Relaxed structures: amorphous SiO2/HfO2 with an oxide layer of 75% Cs and 25% Rb

Each slab has the added oxide between SiO2 below and HfO2 above. Learned potentials melted, quenched and relaxed it. DFT then relaxed only its middle, for up to 12 steps.

A slab (Cs6Hf24O100Rb2Si24), relaxed in r2SCAN:
156
Lattice="10.5 0 0 0 10.5 0 0 0 30" pbc="T T F"
O 0.125 0.099 5.113
O 0.422 7.996 5.17
O 2.744 9.601 5.32
O 8.546 9.056 5.417
O 8.246 1.367 5.537
Si 1.164 9.407 5.579
O 7.656 3.997 5.722
O 8.871 6.288 5.68
Si 9.131 0.048 5.819
Si 9.46 7.758 5.9
O 4.395 0.877 6.27
O 6.388 6.367 6.257
O 4.925 8.612 6.335
Si 7.792 2.586 6.527
Si 7.702 5.45 6.456
Si 3.871 9.848 6.505
O 3.899 6.18 6.977
Si 5.206 7.167 7.018
O 3.931 3.467 7.081
O 6.352 2.299 7.181
O 1.158 9.436 7.19
Si 4.771 2.083 7.313
O 9.299 10.493 7.449
O 9.624 7.905 7.536
O 8.867 2.793 7.738
Si 3.706 4.853 7.913
Si 10.282 9.322 7.997
O 7.91 5.144 8.062
O 3.472 9.816 8.092
O 2.251 5.004 8.612
O 5.641 7.363 8.583
O 4.45 1.598 8.826
Si 8.786 3.986 8.849
O 4.831 4.944 9.102
O 10.302 4.429 9.18
Si 3.973 0.14 9.377
O 10.322 9.465 9.589
Si 1.326 4.187 9.652
O 1.722 2.623 9.781
Si 5.361 6.34 9.8
O 5.218 9.917 10.098
O 8.11 3.621 10.277
O 2.784 0.331 10.424
O 6.676 6.028 10.653
O 4.185 6.806 10.847
Si 1.882 1.55 11.035
Si 9.939 10.156 10.997
O 1.628 4.812 11.117
O 8.449 0.257 11.188
O 0.403 0.91 11.277
O 6.762 8.285 11.536
Si 5.7 9.471 11.572
Cs 4.837 3.451 11.766
O 10.287 6.474 11.791
Si 8.338 3.788 11.889
Si 7.002 6.648 12.179
O 10.153 9.056 12.15
O 9.931 3.893 12.262
Si 0.547 5.116 12.272
O 6.164 0.321 12.377
O 2.449 2.098 12.395
Si 4.2 7.274 12.424
O 4.412 8.899 12.431
Si 7.746 0.761 12.593
O 7.763 2.424 12.576
O 7.578 5.019 12.601
Si 9.81 7.641 12.811
O 5.565 6.592 13.068
O 8.254 7.302 13.131
O 2.884 6.883 13.222
O 1.115 5.301 13.751
O 8.327 0.25 13.963
Rb 0.278 1.743 13.998
O 0.145 7.569 14.203
Cs 3.804 0.332 14.531
Si 1.707 6.938 14.465
O 2.343 8.385 15.153
Cs 9.205 5.057 15.498
Cs 6.796 8.3 15.614
Cs 3.072 3.731 15.86
O 1.853 6.194 15.928
Rb 7.79 1.687 16.2
O 0.277 2.48 16.665
Cs 10.485 9.604 16.841
Hf 3.039 7.586 16.91
O 4.329 9.255 16.897
O 5.457 2.498 16.957
O 4.636 6.348 16.988
O 9.151 7.391 18.389
O 1.496 7.572 18.427
O 9.194 1.155 18.547
Hf 0.008 2.768 18.503
O 9.242 4.407 18.601
O 1.365 4.505 18.554
O 3.68 0.834 18.718
Hf 4.91 9.606 18.745
Hf 5.144 2.35 18.78
O 4.214 4.283 18.819
Hf 5.115 6.208 18.928
O 3.821 7.812 18.927
O 6.358 8.111 18.885
O 6.371 0.489 19.001
Hf 0.187 6.088 19.008
O 1.516 2.384 19.844
O 6.873 2.838 19.789
O 6.897 5.812 19.783
Hf 8.028 7.702 19.928
Hf 8.051 0.962 20.076
O 1.467 9.655 20.133
Hf 2.699 4.279 20.16
Hf 8.105 4.299 20.285
Hf 2.395 7.919 20.346
Hf 2.561 0.784 20.402
O 1.526 6.067 20.545
O 8.619 9.555 20.541
O 9.334 6.106 20.643
O 3.906 2.563 20.696
O 9.292 2.611 20.673
O 4.022 6.029 20.651
O 4.003 9.585 20.667
O 5.785 0.829 22.249
O 0.537 0.831 22.26
O 0.536 4.333 22.262
O 5.785 4.336 22.254
O 0.537 7.828 22.261
O 5.784 7.829 22.251
O 3.258 0.829 22.447
O 3.255 4.333 22.441
O 3.255 7.827 22.447
O 8.509 0.831 22.45
O 8.51 4.331 22.451
O 8.509 7.831 22.453
Hf 4.374 2.582 22.729
Hf 9.627 2.58 22.741
Hf 4.375 6.081 22.733
Hf 9.627 6.082 22.744
Hf 4.373 9.579 22.73
Hf 9.625 9.581 22.743
Hf 1.792 0.829 23.841
Hf 7.035 0.829 23.835
Hf 1.793 4.33 23.842
Hf 7.039 4.331 23.838
Hf 1.79 7.828 23.845
Hf 7.034 7.83 23.839
O 0.497 2.58 24.215
O 5.742 2.582 24.203
O 0.494 6.086 24.221
O 5.741 6.089 24.212
O 0.498 9.582 24.214
O 5.742 9.582 24.204
O 2.939 2.583 24.258
O 8.183 2.58 24.262
O 2.939 6.076 24.265
O 8.183 6.079 24.266
O 2.94 9.577 24.264
O 8.184 9.581 24.266

A slab (Cs6Hf24O100Rb2Si24), relaxed in r2SCAN:
156
Lattice="10.5 0 0 0 10.5 0 0 0 30" pbc="T T F"
O 7.008 1.477 5.177
O 7.602 4.289 5.21
O 7.91 9.407 5.262
O 3.692 1.853 5.377
O 8.846 6.849 5.435
O 3.615 4.779 5.477
O 2.352 7.379 5.553
O 5.194 10.15 5.581
O 0.074 8.82 5.785
Si 6.789 10.482 5.821
Si 7.038 2.917 5.947
O 2.514 9.981 5.879
Si 9.007 8.393 5.988
Si 3.836 0.393 6.131
Si 3.943 3.288 6.131
Si 7.943 5.652 6.082
Si 2.973 6.073 6.3
Si 1.629 8.667 6.273
O 6.534 6.389 6.394
O 5.534 3.272 6.487
O 8.116 2.613 7.112
O 1.665 5.462 7.051
O 4.109 6.675 7.306
O 2.869 3.189 7.361
O 8.678 5.124 7.446
O 6.96 10.434 7.442
O 8.649 8.45 7.586
O 3.984 0.674 7.736
O 0.127 3.354 7.665
Si 5.672 6.67 7.726
Si 1.584 4.051 7.829
O 1.655 8.47 7.899
Si 9.042 3.619 7.96
O 6.181 8.06 8.421
Si 7.398 9.168 8.362
O 5.913 5.393 8.694
Si 4.203 0.329 9.296
Si 1.958 8.91 9.41
O 8.824 3.434 9.546
O 1.656 4.229 9.464
O 3.463 9.44 9.598
O 5.714 0.15 9.818
O 0.898 10.093 9.762
O 7.878 9.438 9.874
Rb 9.491 6.785 10.016
O 3.585 1.502 10.193
Si 5.115 5.35 10.163
O 4.954 3.75 10.296
O 3.694 6.077 10.309
O 1.791 7.635 10.33
O 9.731 1.214 10.855
Si 6.666 9.889 10.908
Si 9.252 2.757 10.98
Si 1.567 4.151 11.092
Si 4.157 2.668 11.16
O 6.14 6.002 11.247
Si 0.138 10.415 11.16
O 0.05 3.616 11.495
O 5.945 8.627 11.548
Si 2.652 6.899 11.582
O 9.954 9.025 11.739
O 2.755 3.25 11.756
O 1.661 5.575 11.834
O 7.948 2.868 11.929
O 7.152 0.403 12.032
O 5.226 2.132 12.251
Si 5.687 7.175 12.335
O 1.147 0.004 12.463
O 4.042 7.178 12.476
Si 6.831 1.877 12.712
O 1.766 7.89 12.762
Si 0.586 8.966 13.034
O 6.51 7.074 13.656
Cs 3.966 10.067 13.716
Cs 9.141 5.992 13.937
O 6.95 1.899 14.255
O 10.448 8.9 14.454
Rb 8.936 0.731 15.834
Cs 6.559 4.148 16.329
Cs 6.483 8.161 16.402
Cs 1.651 7.348 16.512
Cs 1.632 3.331 16.741
O 9.378 3.06 17.036
O 4.365 6.478 17.082
O 0.369 5.292 18.673
O 0.081 1.018 18.796
O 8.072 1.081 18.894
O 5.326 1.24 18.936
Hf 9.275 2.825 18.935
O 5.452 4.467 18.89
O 8.117 8.213 18.938
O 0.106 8.257 18.912
O 5.366 8.437 18.89
O 2.847 1.266 18.957
O 2.953 4.626 18.976
O 8.239 4.789 19.007
Hf 4.191 6.457 18.983
O 2.879 8.304 18.95
Hf 9.447 6.516 19.413
Hf 9.428 9.932 19.421
Hf 4.16 10.013 19.432
Hf 4.19 2.949 19.501
O 0.377 3.072 20.24
Hf 1.426 1.27 20.413
Hf 1.493 4.837 20.387
Hf 6.748 1.226 20.489
Hf 6.787 4.692 20.451
O 5.652 6.455 20.461
Hf 1.525 8.216 20.484
Hf 6.704 8.217 20.454
O 8.085 2.909 20.835
O 2.832 6.504 20.847
O 0.338 9.987 20.815
O 5.574 10 20.841
O 5.572 2.933 20.908
O 0.287 6.53 20.887
O 2.834 9.999 20.942
O 8.098 9.97 20.944
O 2.795 2.961 20.974
O 8.086 6.494 20.965
O 1.677 1.238 22.604
O 6.927 1.22 22.604
O 1.677 4.732 22.598
O 6.927 4.721 22.598
O 1.677 8.24 22.601
O 6.927 8.224 22.602
O 4.206 1.229 22.797
O 9.456 1.231 22.8
O 4.206 4.729 22.794
O 9.456 4.728 22.8
O 4.206 8.232 22.796
O 9.454 8.233 22.801
Hf 3.091 2.979 23.083
Hf 8.342 2.978 23.085
Hf 3.094 6.48 23.079
Hf 8.344 6.478 23.085
Hf 3.09 9.981 23.086
Hf 8.34 9.98 23.088
Hf 0.427 1.234 24.191
Hf 5.676 1.224 24.188
Hf 0.432 4.731 24.186
Hf 5.679 4.723 24.184
Hf 0.429 8.234 24.188
Hf 5.677 8.224 24.187
O 1.724 2.987 24.559
O 4.53 2.977 24.611
O 6.971 2.972 24.556
O 9.781 2.983 24.616
O 1.727 6.484 24.552
O 4.534 6.477 24.608
O 6.976 6.468 24.557
O 9.787 6.483 24.611
O 1.722 9.985 24.561
O 4.529 9.977 24.614
O 6.971 9.969 24.562
O 9.779 9.986 24.617

A slab (Cs6Hf24O100Rb2Si24), relaxed in r2SCAN:
156
Lattice="10.5 0 0 0 10.5 0 0 0 30" pbc="T T F"
O 9.705 2.914 5.138
O 0.666 5.363 5.056
O 2.442 7.147 5.425
O 4.953 0.424 5.496
O 10.183 0.298 5.565
O 7.594 1.298 5.576
O 0.193 8.203 5.662
O 2.316 9.972 5.662
Si 9.18 1.547 5.914
Si 10.303 4.247 5.871
O 4.221 5.457 5.904
Si 0.956 6.766 5.879
O 5.508 2.968 6.032
O 4.506 8.368 6.124
Si 0.749 9.684 6.128
Si 6.073 1.426 6.178
O 6.653 5.391 6.169
Si 3.874 9.891 6.199
O 9.153 5.271 6.33
Si 3.725 6.947 6.361
Si 5.353 4.503 6.549
O 0.578 3.699 7.193
Si 7.882 5.614 7.175
O 9.308 1.839 7.513
O 0.909 6.389 7.478
O 6.154 0.969 7.744
O 7.91 7.113 7.825
O 0.769 9.697 7.761
O 3.804 10.355 7.763
O 3.369 6.848 7.958
O 5.13 4.514 8.17
Si 10.492 2.656 8.288
O 7.689 4.542 8.396
O 2.534 4.591 8.517
Si 4.909 0.551 8.713
O 1.204 1.643 8.666
Si 2.011 6.292 8.664
O 4.166 2.177 9.043
Si 1.154 0.073 9.116
Si 3.874 3.829 9.084
O 10.247 7.796 9.195
Si 8.717 7.246 9.273
O 9.84 3.464 9.518
Si 8.488 4.321 9.775
O 2.49 10.245 10.049
O 5.58 0.081 10.077
O 8.768 5.882 10.158
O 1.631 6.238 10.191
O 10.443 10.221 10.174
O 8.325 8.42 10.395
Si 9.98 8.721 10.541
O 3.667 4.476 10.667
O 7.594 3.63 10.868
Si 2.212 5.063 11.255
Cs 5.271 7.221 11.327
Si 5.689 0.842 11.561
O 1.277 3.783 11.62
O 5.509 2.437 11.723
Si 2.733 10.418 11.699
O 0.147 8.034 11.827
O 4.302 0.176 12.165
O 7.169 0.503 12.169
O 1.813 1.16 12.163
O 9.761 1.86 12.214
Si 6.644 3.566 12.208
O 2.47 8.95 12.37
O 2.31 6.206 12.452
Si 0.784 2.44 12.578
O 6.077 4.926 12.715
Si 1.483 7.668 12.805
Si 8.389 1.38 13.055
O 7.58 2.802 13.326
Cs 8.673 6.572 13.989
O 0.964 2.84 14.079
Rb 3.77 3.814 14.265
O 1.025 7.63 14.287
O 8.693 0.592 14.377
Rb 6.047 10.025 15.105
Cs 1.153 10.43 15.159
O 4.082 1.735 15.877
Cs 9.316 3.088 16.031
O 6.903 7.494 16.003
Hf 6.846 6.581 17.623
Hf 3.963 1.235 17.653
O 5.4 5.222 17.707
O 8.473 5.455 17.731
O 2.298 0.192 17.787
O 5.394 10.374 17.793
Cs 2.01 5.424 17.949
Cs 8.728 10.22 18.102
O 3.906 2.829 19.024
O 6.86 8.066 19.091
O 10.336 3.489 19.212
O 7.208 3.091 19.302
O 0.417 8.732 19.265
O 3.552 8.334 19.362
Hf 5.39 4.274 19.468
Hf 8.703 4.59 19.549
Hf 5.359 9.501 19.594
Hf 2.053 9.826 19.574
O 3.904 0.323 20.184
O 6.859 5.55 20.156
O 6.581 0.254 20.438
O 4.178 5.505 20.357
O 9.198 6.322 20.449
O 1.56 1.081 20.454
O 9.141 1.117 20.635
O 1.612 6.336 20.665
Hf 0.116 2.416 20.89
Hf 0.15 7.647 20.916
Hf 7.369 1.924 20.984
Hf 3.434 2.142 20.959
Hf 3.385 7.136 21.006
Hf 7.336 7.338 20.983
O 5.333 3.045 21.34
O 5.425 8.261 21.376
O 1.932 3.369 21.489
O 8.844 3.557 21.469
O 8.824 8.607 21.478
O 1.92 8.787 21.484
O 0.127 2.164 23.105
O 3.63 2.162 23.1
O 7.128 2.166 23.1
O 0.135 7.415 23.087
O 3.63 7.413 23.098
O 7.129 7.416 23.091
O 0.135 4.69 23.289
O 3.632 4.689 23.29
O 7.133 4.693 23.288
O 0.133 9.945 23.284
O 3.634 9.941 23.297
O 7.131 9.943 23.291
Hf 1.883 3.574 23.584
Hf 5.383 3.576 23.579
Hf 8.881 3.578 23.585
Hf 1.882 8.827 23.576
Hf 5.383 8.828 23.581
Hf 8.882 8.83 23.57
Hf 0.131 0.909 24.685
Hf 3.633 0.913 24.686
Hf 7.132 0.914 24.684
Hf 0.135 6.167 24.673
Hf 3.634 6.16 24.681
Hf 7.133 6.165 24.676
O 8.883 7.461 25.041
O 1.882 2.206 25.06
O 5.38 2.207 25.055
O 8.876 2.21 25.062
O 1.885 5.016 25.105
O 5.383 5.014 25.104
O 8.884 5.021 25.103
O 1.877 7.459 25.051
O 5.386 7.456 25.053
O 1.878 10.264 25.104
O 5.385 10.264 25.112
O 8.884 10.266 25.101

A slab (Cs6Hf24O100Rb2Si24), relaxed in r2SCAN:
156
Lattice="10.5 0 0 0 10.5 0 0 0 31" pbc="T T F"
O 6.724 8.22 5.43
O 9.567 7.525 5.451
O 1.742 6.793 5.907
O 4.538 7.1 5.951
Si 8.147 7.855 6.219
Si 0.199 6.823 6.429
Si 5.357 8.448 6.368
O 7.968 3.675 6.599
O 10.166 5.298 6.679
Si 3.17 6.574 6.679
O 4.016 9.436 6.71
O 6.979 1.038 6.892
O 5.403 3.307 6.88
O 3.407 5.007 6.931
O 8.493 9.266 7.001
O 7.877 6.436 7.064
Si 6.842 2.643 7.227
Si 8.683 5.002 7.285
O 6.141 8.973 7.725
Si 7.304 10.127 7.713
Si 4.506 4.257 7.846
O 0.11 7.643 7.831
O 3.148 7.397 8.084
Si 3.329 9.028 8.158
O 1.824 9.548 8.408
O 6.963 2.756 8.837
O 5.345 5.358 8.76
O 3.683 3.305 8.857
O 8.854 4.557 8.858
Si 0.592 8.653 8.995
O 7.638 0.006 9.239
O 9.391 1.949 9.485
O 4.172 9.455 9.474
O 10.077 9.801 9.478
Si 8.326 3.197 9.589
Si 9.049 0.414 9.945
Si 5.261 5.811 10.342
O 0.891 7.7 10.285
Si 3.323 3.555 10.421
O 1.856 4.271 10.639
O 4.427 7.158 10.681
Si 4.46 8.78 10.903
O 6.732 6.103 10.961
O 7.855 3.429 11.1
O 4.456 4.571 11.054
O 3.269 2.141 11.205
O 5.915 9.27 11.441
O 9.148 0.295 11.544
O 9.169 6.946 11.585
Si 0.228 7.402 11.736
O 3.351 9.205 12.002
Si 1.105 4.438 12.078
O 1.103 0.895 12.214
O 10.1 3.92 12.188
Si 7.726 6.513 12.186
O 1.046 6.084 12.401
Si 8.53 3.712 12.539
O 0.217 8.82 12.546
Si 2.406 1.804 12.553
Si 10.35 10.423 12.599
Si 6.4 9.216 13
O 1.955 3.364 13.051
O 7.935 5.15 13.077
O 7.115 7.712 13.121
O 7.318 10.437 13.433
O 3.326 0.904 13.544
O 8.252 2.5 13.526
Si 3.489 9.719 13.588
O 5.064 9.271 13.923
O 9.769 0.363 14.038
Si 8.248 1.017 14.282
Cs 3.615 6.318 14.29
O 2.543 8.998 14.589
O 7.87 1.149 15.78
Rb 2.271 0.045 16.996
Cs 8.379 9.313 17.222
Cs 9.178 5.797 17.634
Cs 5.536 2.098 17.732
Cs 5.621 6.865 17.78
Cs 9.773 2.045 17.983
Rb 2.101 6.884 17.953
O 0.37 9.136 18.308
O 4.03 4.654 18.371
O 4.149 9.34 18.369
O 0.641 4.344 18.617
O 7.582 3.837 18.703
O 2.096 0.375 20.144
O 8.959 8.072 20.143
Hf 0.487 9.366 20.201
Hf 4.055 9.514 20.249
O 9.169 0.176 20.292
O 5.947 0.327 20.285
Hf 4.003 4.582 20.27
O 5.808 5.699 20.304
O 5.87 8.302 20.264
O 2.316 8.37 20.254
O 2.282 5.79 20.358
Hf 7.324 4.304 20.535
Hf 0.736 4.414 20.515
O 9.245 5.249 20.497
O 5.409 3.146 20.756
Hf 7.509 9.349 20.802
O 2.576 3.249 20.936
O 0.182 2.582 21.215
O 7.733 2.655 21.646
Hf 2.097 1.508 21.754
Hf 5.877 1.557 21.822
Hf 9.232 6.802 21.843
O 0.408 8.027 21.834
Hf 9.276 1.388 21.902
Hf 5.714 6.962 21.916
Hf 2.284 7.085 21.892
O 4.053 8.198 22.027
O 3.984 0.664 22.152
O 4.039 5.618 22.31
O 7.514 8.059 22.285
O 7.496 0.231 22.382
O 0.507 0.275 22.358
O 7.445 5.541 22.355
O 0.535 5.559 22.356
O 2.247 1.483 24.002
O 5.758 1.484 23.999
O 9.252 1.489 23.999
O 2.255 6.732 23.994
O 5.75 6.734 23.996
O 9.251 6.737 23.993
O 2.253 4.203 24.19
O 5.751 4.205 24.186
O 9.252 4.21 24.194
O 2.25 9.455 24.191
O 5.751 9.456 24.195
O 9.251 9.46 24.19
Hf 0.501 0.075 24.483
Hf 4.001 0.069 24.482
Hf 7.501 0.075 24.484
Hf 0.503 5.321 24.477
Hf 4.002 5.321 24.477
Hf 7.501 5.323 24.476
Hf 2.251 2.736 25.584
Hf 5.752 2.737 25.581
Hf 9.251 2.737 25.585
Hf 2.25 7.982 25.58
Hf 5.75 7.984 25.583
Hf 9.25 7.987 25.578
O 0.503 6.691 25.948
O 0.498 1.441 25.96
O 4.003 1.44 25.951
O 7.505 1.442 25.959
O 0.502 3.884 26.008
O 4.002 3.882 26.007
O 7.499 3.885 26.006
O 4.001 6.688 25.952
O 7.5 6.691 25.951
O 0.499 9.132 26.007
O 3.998 9.131 26.01
O 7.501 9.133 26.009

A slab (Cs6Hf24O100Rb2Si24), relaxed in r2SCAN:
156
Lattice="10.5 0 0 0 10.5 0 0 0 30" pbc="T T F"
O 8.241 4.316 5.181
O 5.349 4.508 5.314
O 0.232 5.026 5.3
O 10.277 2.437 5.703
O 2.716 5.594 5.714
O 0.695 7.567 5.771
Si 9.689 3.949 5.887
O 0.072 10.287 5.949
Si 6.854 4.629 5.996
O 8.18 1.117 6.143
Si 1.188 6.043 6.118
O 2.595 9.152 6.13
Si 3.985 4.705 6.239
O 5.634 1.477 6.363
Si 0.996 9.025 6.437
Si 9.772 1.103 6.501
O 3.477 3.138 6.478
O 6.851 6.189 6.506
O 5.046 8.304 6.942
Si 7.044 1.832 7.058
O 6.988 3.467 7.147
Si 4.295 1.884 7.175
Si 3.743 9.258 7.279
Si 5.669 6.847 7.445
O 3.729 0.395 7.492
O 9.613 4.097 7.514
O 4.532 5.652 7.49
O 0.929 5.877 7.729
O 0.747 9.041 8.048
O 9.845 1.242 8.152
O 7.288 1.22 8.554
O 4.702 2.615 8.56
Si 10.188 5.199 8.552
O 8.341 9.11 8.612
O 3.22 8.6 8.672
O 8.946 6.193 8.837
Si 8.634 0.265 8.904
O 6.398 7.083 8.87
Si 7.989 7.547 9.222
Si 1.717 8.878 9.355
O 0.268 4.467 9.863
Si 3.943 2.718 10.039
O 2.971 4.038 10.027
O 1.345 7.545 10.201
O 1.471 10.186 10.213
O 3.11 1.399 10.335
Cs 7.784 3.712 10.309
O 8.843 0.469 10.447
O 7.963 7.656 10.8
Si 1.558 4.125 10.866
O 5.113 2.836 11.174
Cs 5.51 9.994 11.335
Si 1.797 0.906 11.361
O 1.327 2.657 11.516
O 1.611 5.471 11.817
Si 1.165 7.07 11.765
Si 9.272 0.341 12.021
O 0.322 0.57 12.175
O 10.114 7.154 12.177
Si 8.62 7.802 12.33
O 2.736 0.19 12.527
O 8.688 9.434 12.505
O 8.444 1.593 12.655
Cs 4.999 6.354 12.685
O 2.064 8.009 12.701
Si 5.212 2.966 12.849
O 6.742 3.713 12.976
O 7.699 7.12 13.373
O 5.923 1.58 13.526
O 3.967 3.582 13.527
Si 2.789 9.326 13.504
Si 7.404 2.345 13.651
O 4.301 8.92 13.695
Rb 0.438 2.038 14.616
O 1.991 9.654 14.861
O 8.156 2.613 15.009
O 9.871 9.91 15.225
Cs 7.111 9.309 15.447
Rb 3.757 1.39 15.946
Cs 8.726 5.923 15.856
Si 0.725 9.681 16.002
Cs 2.824 6.134 16.142
O 1.115 0.519 16.911
O 6.327 1.107 16.906
O 6.363 4.206 16.886
O 0.921 8.298 16.857
Hf 7.5 2.613 16.982
O 9.194 2.37 18.162
O 9.477 6.468 18.445
O 4.355 2.467 18.49
O 4.441 6.342 18.545
O 6.907 6.292 18.538
O 7.064 9.532 18.546
O 4.508 9.634 18.594
Hf 0.389 1.207 18.713
Hf 5.722 4.573 18.824
O 1.671 6.069 18.777
Hf 0.413 7.742 18.78
O 10.006 9.72 18.773
Hf 5.826 0.81 18.926
O 6.781 2.716 18.9
O 1.496 2.889 18.912
Hf 5.881 7.946 19.087
O 1.995 0.653 19.878
Hf 3.091 2.542 19.974
Hf 3.094 6.33 20.036
Hf 8.407 6.154 20.103
O 2.006 8.179 20.052
Hf 8.477 9.659 20.104
Hf 8.388 2.773 20.195
Hf 3.257 9.692 20.188
O 7.272 0.831 20.339
O 4.085 4.436 20.368
O 7.041 4.563 20.355
O 9.775 1.131 20.543
O 7.251 7.935 20.505
O 4.496 0.924 20.601
O 9.579 4.41 20.596
O 4.508 7.923 20.623
O 9.775 7.874 20.606
O 3.292 9.691 22.25
O 3.294 2.697 22.251
O 8.543 2.691 22.252
O 3.292 6.192 22.251
O 8.542 6.195 22.251
O 8.542 9.694 22.252
O 0.573 2.692 22.447
O 5.821 2.692 22.449
O 0.571 6.188 22.448
O 5.821 6.194 22.446
O 0.569 9.691 22.448
O 5.822 9.693 22.448
Hf 4.71 0.942 22.732
Hf 9.958 0.942 22.734
Hf 4.707 4.443 22.734
Hf 9.958 4.44 22.735
Hf 4.707 7.944 22.733
Hf 9.957 7.94 22.733
Hf 2.046 2.692 23.837
Hf 7.295 2.692 23.838
Hf 2.045 6.189 23.838
Hf 7.294 6.193 23.837
Hf 2.044 9.69 23.835
Hf 7.296 9.692 23.839
O 3.342 0.944 24.203
O 8.592 0.945 24.209
O 3.341 4.445 24.21
O 8.589 4.443 24.206
O 3.342 7.942 24.208
O 8.593 7.943 24.21
O 0.9 0.942 24.261
O 6.15 0.942 24.263
O 0.898 4.44 24.264
O 6.148 4.444 24.261
O 0.901 7.94 24.258
O 6.15 7.945 24.26

A slab (Cs6Hf24O100Rb2Si24), relaxed in r2SCAN:
156
Lattice="10.5 0 0 0 10.5 0 0 0 30" pbc="T T F"
O 6.974 1.133 5.08
O 1.548 0.157 5.304
O 4.211 0.313 5.26
O 9.504 0.503 5.27
O 8.792 3.213 5.269
Si 8.408 1.641 5.668
O 10.424 8.464 5.798
Si 5.689 0.572 5.93
O 9.564 5.928 5.918
Si 2.854 0.858 5.976
Si 0.152 10.073 5.963
O 3.076 2.492 6.051
Si 8.686 4.574 6.215
O 7.142 5.053 6.196
O 6.045 9.573 6.425
Si 9.586 7.378 6.695
O 4.683 4.481 6.813
O 8.088 7.968 6.794
O 5.433 1.809 6.967
Si 4.251 2.934 7.113
O 8.391 1.663 7.303
Si 5.97 5.375 7.26
O 5.741 6.997 7.339
Si 6.633 8.383 7.337
O 2.651 0.529 7.586
O 0.504 2.255 7.641
O 0.215 10.229 7.599
O 9.149 4.119 7.709
Si 9.465 2.589 8.105
Si 1.196 0.878 8.22
O 10.138 7.206 8.228
O 3.826 2.789 8.652
O 6.43 4.784 8.696
O 6.766 9.087 8.78
O 9.27 1.958 9.583
O 1.127 1.063 9.833
Si 10.491 7.086 9.766
O 0.904 5.773 10.02
O 0.968 8.344 10.07
Si 6.261 9.414 10.249
Si 3.84 3.214 10.259
Si 6.576 4.763 10.306
O 4.695 8.945 10.406
O 6.274 0.513 10.509
Si 10.207 1.206 10.678
O 5.085 4.195 10.706
O 9.2 7.1 10.714
O 2.414 3.842 10.814
O 7.881 3.933 10.881
O 6.711 6.251 10.9
O 4.12 1.895 11.156
Si 1.302 4.939 11.339
O 7.225 8.734 11.335
Si 0.971 9.213 11.411
O 10.194 10.222 11.376
O 2.397 9.979 11.522
Si 7.84 7.243 11.634
Si 3.848 9.283 11.742
Si 5.427 1.123 11.758
O 9.777 2.082 11.961
O 10.365 4.454 11.965
Si 8.989 3.54 12.054
O 1.986 5.816 12.536
O 3.573 7.886 12.497
O 4.741 10.359 12.591
O 6.392 1.962 12.666
O 0.92 8.243 12.721
O 7.962 6.961 13.162
Si 2.198 7.307 13.205
O 8.246 3.541 13.477
Rb 5.393 5.783 13.499
Si 6.959 2.559 14.138
Cs 9.967 0.075 14.723
Cs 2.961 1.756 14.733
O 5.798 3.467 14.711
O 2.429 7.331 14.747
O 7.559 1.398 15.028
Cs 9.714 5.691 15.094
Cs 6.715 8.99 15.726
O 2.168 9.914 16.323
Hf 2.608 7.944 16.756
Cs 4.499 4.862 16.895
O 1.772 6.091 17.007
O 4.553 7.673 17.165
O 0.621 1.627 17.269
O 9.003 7.196 17.55
Cs 4.816 1.575 17.938
O 0.949 8.292 17.86
Rb 8.285 2.352 18.042
Hf 1.119 10.293 18.064
Hf 0.346 6.45 18.359
O 10.264 4.382 18.688
O 6.264 3.925 18.79
O 9.625 9.819 18.841
Hf 1.072 2.759 18.916
O 2.796 3.736 18.939
O 3.155 9.057 18.897
O 6.456 9.338 18.918
O 2.232 0.977 19.247
Hf 4.897 7.899 19.203
Hf 8.241 8.05 19.196
O 6.684 6.805 19.567
O 4.296 6.116 19.836
O 10.336 1.799 20.071
O 1.365 6.137 20.059
O 9.438 6.729 20.089
Hf 6.231 4.888 20.377
O 7.84 1.115 20.514
O 4.659 0.892 20.566
Hf 2.899 4.869 20.578
Hf 3.02 10.186 20.632
Hf 9.644 0.121 20.721
Hf 9.917 4.916 20.719
Hf 6.365 10.429 20.733
O 1.068 9.617 21.024
O 1.128 3.781 21.128
O 8.11 4.163 21.057
O 4.655 8.852 21.086
O 8.126 9.059 21.108
O 4.63 3.906 21.202
O 2.865 5.041 22.791
O 6.376 5.039 22.794
O 9.872 5.04 22.794
O 2.868 10.288 22.786
O 6.376 10.288 22.788
O 9.871 10.289 22.787
O 2.867 2.512 22.986
O 6.372 2.511 22.983
O 9.869 2.512 22.988
O 2.871 7.761 22.986
O 6.369 7.759 22.983
O 9.868 7.76 22.987
Hf 1.118 3.627 23.277
Hf 4.619 3.625 23.27
Hf 8.121 3.629 23.275
Hf 1.118 8.875 23.268
Hf 4.62 8.875 23.271
Hf 8.12 8.877 23.269
Hf 2.868 1.036 24.373
Hf 6.371 1.04 24.373
Hf 9.869 1.037 24.374
Hf 2.868 6.289 24.378
Hf 6.369 6.291 24.377
Hf 9.868 6.29 24.38
O 4.616 4.994 24.742
O 1.121 10.24 24.743
O 4.62 10.243 24.741
O 8.122 10.243 24.744
O 1.118 2.183 24.804
O 4.62 2.184 24.796
O 8.119 2.186 24.802
O 1.121 4.993 24.754
O 8.124 4.995 24.752
O 1.118 7.436 24.801
O 4.621 7.437 24.804
O 8.115 7.438 24.801
